Relaxed structures: I-42d AgAlS2(101) on R3m BaTiO3(11-20)

2 cells of AgAlS2(101) on 3 of BaTiO3(11-20), with [010] along [1-102]; the film is strained by +2.1% and −0.8% in the plane and −0.5% along its normal. The learned potential PET-MAD placed the film on the substrate, for up to three pairs of terminations. DFT then relaxed up to 6 Å on each side of the interface, with the rest of the substrate held and the rest of the film rigid, and the same atoms of each slab alone.

The interface (16 Ag, 16 Al, 21 Ba, 63 O, 32 S and 21 Ti atoms), relaxed in r2SCAN+rVV10:
169
Lattice="0.0153 5.6645 0 -12.0047 0 0 0 0 53.76" pbc="T T F"
O -10.03 4.232 7.244
O -6.028 4.232 7.244
O -2.026 4.232 7.244
Ba -8.007 5.642 8.276
Ba -4.006 5.642 8.276
Ba -0.004 5.642 8.276
O -8.044 2.667 8.419
O -4.043 2.667 8.419
O -0.041 2.667 8.419
Ti -10 3.031 8.499
Ti -5.999 3.031 8.499
Ti -1.997 3.031 8.499
O -10.047 1.244 9.76
O -6.046 1.244 9.76
O -2.044 1.244 9.76
O -10.034 4.158 9.91
O -6.033 4.158 9.91
O -2.031 4.158 9.91
Ti -9.947 0.079 11.218
Ti -5.945 0.079 11.218
Ti -1.943 0.079 11.218
O -8.064 5.612 11.221
O -4.062 5.612 11.221
O -0.061 5.612 11.221
Ba -7.998 2.823 11.274
Ba -3.997 2.823 11.274
Ba 0.005 2.823 11.274
O -10.043 1.338 12.639
O -6.042 1.338 12.639
O -2.04 1.338 12.639
O -10.036 4.17 12.674
O -6.034 4.17 12.674
O -2.032 4.17 12.674
O -8.064 2.771 14.07
O -4.062 2.771 14.07
O -0.06 2.771 14.07
Ti -9.958 2.886 14.07
Ti -5.956 2.886 14.07
Ti -1.955 2.886 14.07
Ba -7.99 5.661 14.07
Ba -3.989 5.661 14.07
Ba 0.013 5.661 14.07
O -10.043 1.338 15.501
O -6.042 1.338 15.501
O -2.04 1.338 15.501
O -10.036 4.17 15.466
O -6.034 4.17 15.466
O -2.032 4.17 15.466
Ti -9.966 0.054 16.897
Ti -5.964 0.054 16.897
Ti -1.962 0.054 16.897
Ba -7.998 2.829 16.897
Ba -3.997 2.829 16.897
Ba 0.005 2.829 16.897
O -8.056 5.604 16.897
O -4.054 5.604 16.897
O -0.053 5.604 16.897
O -10.043 1.338 18.292
O -6.042 1.338 18.292
O -2.04 1.338 18.292
O -10.036 4.17 18.328
O -6.034 4.17 18.328
O -2.032 4.17 18.328
O -8.064 2.771 19.723
O -4.062 2.771 19.723
O -0.06 2.771 19.723
Ti -9.958 2.886 19.723
Ti -5.956 2.886 19.723
Ti -1.955 2.886 19.723
Ba -7.99 5.661 19.723
Ba -3.989 5.661 19.723
Ba 0.013 5.661 19.723
O -6.048 4.181 21.075
O -2.02 4.165 21.079
O -10.045 1.334 21.188
O -2.013 1.347 21.182
O -6.072 1.358 21.152
O -10.034 4.164 21.175
Ti -9.991 0.001 22.518
Ba -7.969 2.811 22.515
Ba -3.982 2.825 22.51
O -4.058 5.647 22.54
Ti -5.93 0.07 22.558
Ti -1.917 0.071 22.612
Ba -0.041 2.829 22.577
O -8.125 5.595 22.583
O -0.012 5.593 22.562
O -6.022 4.168 23.806
O -2.074 4.168 23.847
O -1.978 1.246 24.025
O -6.081 1.253 23.98
O -10.067 1.399 23.994
O -10.063 4.317 24.223
Ti -9.942 2.729 25.219
O -4.07 2.703 25.255
O -8.03 2.779 25.283
Ti -5.95 3.076 25.279
Ti -2.005 3.072 25.345
Ba -4.008 0.049 25.39
O -0.116 2.831 25.352
Ba -7.986 0.027 25.453
Ba -0.008 0.037 25.805
O -5.921 4.327 26.454
O -2.126 4.327 26.527
O -10.116 1.855 26.897
S -2.331 1.424 27.968
S -8.457 4.23 28.091
Al -10.038 2.713 28.418
S -6.037 1.195 28.59
S -11.854 4.053 28.778
Al -4.005 0.421 29.003
Al -1.671 3.003 29.441
Al -7.814 0.026 29.58
S -3.532 4.211 30.036
S -9.459 1.442 30.175
Ag -5.52 2.655 30.568
Ag -11.508 0.007 30.66
S -1.232 1.799 31.345
S -7.082 4.562 31.392
Ag -3.057 0.146 31.963
Ag -9.014 3.084 32.075
S -5.047 1.523 32.821
S -11.059 4.366 32.831
Al -6.758 0.109 33.247
Al -0.748 2.941 33.247
S -8.607 1.26 33.86
S -2.597 4.092 33.86
Al -10.453 0.107 34.48
Al -4.442 2.94 34.48
S -0.169 1.514 34.891
S -6.163 4.346 34.891
Ag -2.14 0.119 35.716
Ag -8.135 2.951 35.716
S -4.001 1.753 36.344
S -9.995 4.585 36.344
Ag -5.873 0.134 36.971
Ag -11.868 2.966 36.971
S -7.858 1.508 37.807
S -1.848 4.34 37.807
Al -9.588 0.109 38.213
Al -3.578 2.941 38.213
S -11.436 1.26 38.826
S -5.426 4.092 38.826
Al -1.277 0.107 39.446
Al -7.272 2.94 39.446
S -2.998 1.514 39.857
S -8.993 4.346 39.857
Ag -4.97 0.119 40.682
Ag -10.965 2.951 40.682
S -6.83 1.753 41.31
S -0.82 4.585 41.31
Ag -8.672 0.102 41.955
Ag -2.662 2.935 41.955
S -10.632 1.516 42.77
S -4.621 4.349 42.77
Al -0.342 0.101 43.165
Al -6.336 2.933 43.165
S -2.2 1.234 43.801
S -8.195 4.066 43.801
Al -4.009 0.026 44.521
Al -10.003 2.858 44.521
S -5.851 1.384 44.758
S -11.846 4.217 44.758
Ag -8.163 0.41 45.27
Ag -2.153 3.242 45.27
Ag -10.925 0.285 46.057
Ag -4.915 3.118 46.057
S -9.5 2.085 46.532
S -3.49 4.918 46.532

The strained slab of I-42d AgAlS2(101) alone (16 Ag, 16 Al and 32 S atoms), relaxed in r2SCAN+rVV10:
64
Lattice="0.0153 5.6645 0 -12.0047 0 0 0 0 32" pbc="T T F"
S -2.312 1.473 6.684
S -8.307 4.305 6.684
S -5.952 1.296 7.468
S -11.947 4.128 7.468
Al -3.929 0.455 7.685
Al -9.924 3.288 7.685
Al -7.686 0.081 8.239
Al -1.676 2.914 8.239
S -9.501 1.416 8.776
S -3.491 4.248 8.776
Ag -5.526 2.813 9.442
Ag -11.521 5.645 9.442
S -1.214 1.78 10.156
S -7.209 4.612 10.156
Ag -3.072 0.136 10.748
Ag -9.066 2.969 10.748
S -5.054 1.522 11.608
S -11.048 4.354 11.608
Al -6.773 0.118 12.023
Al -0.763 2.95 12.023
S -8.621 1.268 12.636
S -2.611 4.101 12.636
Al -10.467 0.116 13.256
Al -4.457 2.949 13.256
S -0.183 1.523 13.668
S -6.178 4.355 13.668
Ag -2.155 0.128 14.492
Ag -8.15 2.96 14.492
S -4.015 1.762 15.121
S -10.01 4.594 15.121
Ag -5.887 0.143 15.747
Ag -11.882 2.975 15.747
S -7.873 1.517 16.584
S -1.863 4.349 16.584
Al -9.602 0.118 16.989
Al -3.592 2.95 16.989
S -11.451 1.268 17.602
S -5.441 4.101 17.602
Al -1.292 0.116 18.222
Al -7.287 2.949 18.222
S -3.013 1.523 18.634
S -9.007 4.355 18.634
Ag -4.985 0.128 19.458
Ag -10.979 2.96 19.458
S -6.845 1.762 20.087
S -0.835 4.594 20.087
Ag -8.687 0.111 20.731
Ag -2.677 2.943 20.731
S -10.646 1.525 21.547
S -4.636 4.358 21.547
Al -0.356 0.11 21.941
Al -6.351 2.942 21.941
S -2.215 1.243 22.578
S -8.209 4.075 22.578
Al -4.023 0.035 23.297
Al -10.018 2.867 23.297
S -5.866 1.393 23.534
S -11.86 4.225 23.534
Ag -8.178 0.419 24.047
Ag -2.168 3.251 24.047
Ag -10.939 0.294 24.833
Ag -4.929 3.127 24.833
S -9.514 2.094 25.308
S -3.504 4.926 25.308

The interface (16 Ag, 16 Al, 21 Ba, 63 O, 32 S and 21 Ti atoms), relaxed in r2SCAN+rVV10:
169
Lattice="0.0153 5.6645 0 -12.0047 0 0 0 0 53.76" pbc="T T F"
O -10.03 4.232 7.095
O -6.028 4.232 7.095
O -2.026 4.232 7.095
Ba -8.007 5.642 8.127
Ba -4.006 5.642 8.127
Ba -0.004 5.642 8.127
O -8.044 2.667 8.271
O -4.043 2.667 8.271
O -0.041 2.667 8.271
Ti -10 3.031 8.35
Ti -5.999 3.031 8.35
Ti -1.997 3.031 8.35
O -10.047 1.244 9.611
O -6.046 1.244 9.611
O -2.044 1.244 9.611
O -10.034 4.158 9.762
O -6.033 4.158 9.762
O -2.031 4.158 9.762
Ti -9.947 0.079 11.069
Ti -5.945 0.079 11.069
Ti -1.943 0.079 11.069
Ba -7.998 2.823 11.125
Ba -3.997 2.823 11.125
Ba 0.005 2.823 11.125
O -8.064 5.612 11.073
O -4.062 5.612 11.073
O -0.061 5.612 11.073
O -10.043 1.338 12.49
O -6.042 1.338 12.49
O -2.04 1.338 12.49
O -10.036 4.17 12.525
O -6.034 4.17 12.525
O -2.032 4.17 12.525
O -8.064 2.771 13.921
O -4.062 2.771 13.921
O -0.06 2.771 13.921
Ti -9.958 2.886 13.921
Ti -5.956 2.886 13.921
Ti -1.955 2.886 13.921
Ba -7.99 5.661 13.921
Ba -3.989 5.661 13.921
Ba 0.013 5.661 13.921
O -10.036 4.17 15.317
O -6.034 4.17 15.317
O -2.032 4.17 15.317
O -10.043 1.338 15.352
O -6.042 1.338 15.352
O -2.04 1.338 15.352
Ti -9.966 0.054 16.748
Ti -5.964 0.054 16.748
Ti -1.962 0.054 16.748
Ba -7.998 2.829 16.748
Ba -3.997 2.829 16.748
Ba 0.005 2.829 16.748
O -8.056 5.604 16.748
O -4.054 5.604 16.748
O -0.053 5.604 16.748
O -10.043 1.338 18.144
O -6.042 1.338 18.144
O -2.04 1.338 18.144
O -10.036 4.17 18.179
O -6.034 4.17 18.179
O -2.032 4.17 18.179
O -8.064 2.771 19.575
O -4.062 2.771 19.575
O -0.06 2.771 19.575
Ti -9.958 2.886 19.575
Ti -5.956 2.886 19.575
Ti -1.955 2.886 19.575
Ba -7.99 5.661 19.575
Ba -3.989 5.661 19.575
Ba 0.013 5.661 19.575
O -10.043 4.166 20.948
O -6.032 4.156 20.941
O -10.05 1.349 21.044
O -6.037 1.338 21.042
O -2.039 1.347 21.044
O -2.03 4.166 20.971
Ba -11.986 2.802 22.347
Ti -1.953 0.041 22.403
Ti -9.933 0.066 22.433
Ba -7.977 2.812 22.363
Ba -4.024 2.804 22.384
O -8.076 5.593 22.414
O -4.045 5.597 22.427
O -0.08 5.599 22.421
Ti -5.936 0.062 22.46
O -6.03 4.128 23.714
O -10.059 4.151 23.714
O -2.029 4.167 23.793
O -10.045 1.222 23.922
O -6.08 1.21 23.892
O -2.055 1.217 23.915
Ti -1.914 2.857 25.033
O -4.157 2.612 25.138
O -8.061 2.738 25.12
O -0.013 2.659 25.144
Ti -9.954 2.99 25.08
Ti -5.975 3.026 25.162
Ba -7.993 0.03 25.442
Ba -0.005 5.55 25.413
Ba -3.923 5.587 25.485
O -10.021 4.161 26.423
O -5.964 4.336 26.382
O -2.195 3.761 26.515
Ag -2.032 2.115 27.899
S -7.018 1.975 28.037
Ag -8.728 3.682 28.254
S -1.06 5.654 28.354
Ag -5.682 4.061 28.781
Ag -11.331 1.303 29.475
S -3.387 3.099 29.82
S -9.232 5.616 29.753
Al -7.46 1.332 30.093
Al -1.643 4.524 30.185
S -5.617 0.185 30.717
S -11.772 3.314 30.767
Al -3.882 1.517 31.371
Al -9.835 4.255 31.438
S -8.136 2.784 31.748
S -2.158 0.178 31.92
Ag -0.12 1.556 32.57
Ag -6.232 4.278 32.625
S -4.368 2.642 33.263
S -10.363 5.474 33.263
Ag -8.506 1.428 33.889
Ag -2.496 4.261 33.889
S -6.52 0.054 34.726
S -0.51 2.886 34.726
Al -4.791 1.453 35.132
Al -10.786 4.285 35.132
S -2.942 0.302 35.745
S -8.937 3.135 35.745
Al -1.096 1.455 36.364
Al -7.091 4.287 36.364
S -11.381 0.048 36.776
S -5.371 2.88 36.776
Ag -9.409 1.443 37.6
Ag -3.399 4.276 37.6
S -1.538 2.642 38.229
S -7.533 5.474 38.229
Ag -5.676 1.428 38.855
Ag -11.671 4.261 38.855
S -3.691 0.054 39.692
S -9.685 2.886 39.692
Al -1.961 1.453 40.097
Al -7.956 4.285 40.097
S -0.113 0.302 40.71
S -6.107 3.135 40.71
Al -10.272 1.455 41.33
Al -4.262 4.287 41.33
S -8.551 0.048 41.742
S -2.541 2.88 41.742
Ag -6.579 1.43 42.604
Ag -0.569 4.262 42.604
S -10.72 2.622 43.201
S -4.71 5.454 43.201
Ag -3.027 1.589 43.885
Ag -9.021 4.422 43.885
S -1.008 0.156 44.576
S -7.002 2.988 44.576
Al -11.189 1.479 45.118
Al -5.179 4.311 45.118
Al -7.435 1.098 45.636
Al -1.425 3.93 45.636
S -9.456 0.262 45.877
S -3.446 3.095 45.877
S -5.823 0.096 46.664
S -11.817 2.929 46.664

The strained slab of I-42d AgAlS2(101) alone (16 Ag, 16 Al and 32 S atoms), relaxed in r2SCAN+rVV10:
64
Lattice="0.0153 5.6645 0 -12.0047 0 0 0 0 32" pbc="T T F"
S -7.011 2.315 6.699
S -1.001 5.147 6.699
Ag -2.415 1.32 7.121
Ag -8.41 4.152 7.121
Ag -11.678 1.188 7.93
Ag -5.668 4.021 7.929
S -9.376 0.183 8.46
S -3.366 3.016 8.46
Al -7.533 1.542 8.704
Al -1.523 4.374 8.704
S -5.722 0.342 9.419
S -11.716 3.175 9.419
Al -3.863 1.473 10.055
Al -9.857 4.305 10.055
S -2.157 0.053 10.45
S -8.151 2.885 10.449
Ag -0.201 1.475 11.26
Ag -6.195 4.308 11.261
S -4.352 2.651 11.91
S -10.346 5.483 11.91
Ag -8.489 1.437 12.537
Ag -2.479 4.27 12.537
S -6.504 0.063 13.373
S -0.494 2.895 13.373
Al -4.775 1.462 13.778
Al -10.769 4.294 13.778
S -2.926 0.311 14.391
S -8.921 3.144 14.391
Al -1.08 1.464 15.011
Al -7.075 4.296 15.011
S -11.364 0.057 15.423
S -5.354 2.889 15.423
Ag -9.392 1.452 16.247
Ag -3.382 4.285 16.247
S -1.522 2.651 16.876
S -7.517 5.483 16.876
Ag -5.66 1.437 17.502
Ag -11.654 4.27 17.502
S -3.674 0.063 18.339
S -9.669 2.895 18.339
Al -1.945 1.462 18.744
Al -7.94 4.294 18.744
S -0.097 0.311 19.357
S -6.091 3.144 19.357
Al -10.255 1.464 19.977
Al -4.245 4.296 19.977
S -8.535 0.057 20.389
S -2.525 2.889 20.389
Ag -6.562 1.439 21.251
Ag -0.552 4.271 21.251
S -10.703 2.631 21.848
S -4.693 5.463 21.848
Ag -3.01 1.598 22.532
Ag -9.005 4.431 22.532
S -0.991 0.165 23.223
S -6.986 2.997 23.223
Al -11.173 1.488 23.765
Al -5.163 4.32 23.765
Al -7.418 1.107 24.283
Al -1.408 3.939 24.283
S -9.439 0.271 24.524
S -3.429 3.104 24.524
S -5.806 0.105 25.311
S -11.801 2.938 25.311
